Relaxed structures from a DFT study of gaseous IrO(OH)2; name: dihydroxooxoiridium

They can include metastable forms and fragments. An ion may have rearranged or come apart. Learned potentials proposed many of the starting structures.

The neutral form of IrO(OH)2 (2 H, 1 Ir and 3 O atoms, doublet), relaxed in ωB97X-D3(BJ):
6
pbc="F F F"
Ir -0.389 0.106 0.083
O -1.973 0.532 0.417
O 0.207 -1.626 0.387
H 0.562 -1.717 1.283
O 0.804 1.354 -0.601
H 0.788 1.351 -1.569

The cation of IrO(OH)2 (2 H, 1 Ir and 3 O atoms, charge +1, singlet), relaxed in ωB97X-D3(BJ):
6
pbc="F F F"
Ir 0.201 -0.168 0.522
O 0.237 0.225 2.096
O 1.353 0.425 -0.737
H 1.273 1.329 -1.091
O -1.106 -1.117 -0.289
H -1.958 -0.694 -0.501

The anion of IrO(OH)2 (2 H, 1 Ir and 3 O atoms, charge -1, singlet), relaxed in ωB97X-D3(BJ):
6
pbc="F F F"
Ir -0.447 -0.722 -0.207
O -0.836 -1.861 -1.412
O -0.072 1.223 -0.13
H -0.82 1.674 -0.524
O 0.9 -0.601 1.184
H 1.275 0.286 1.09
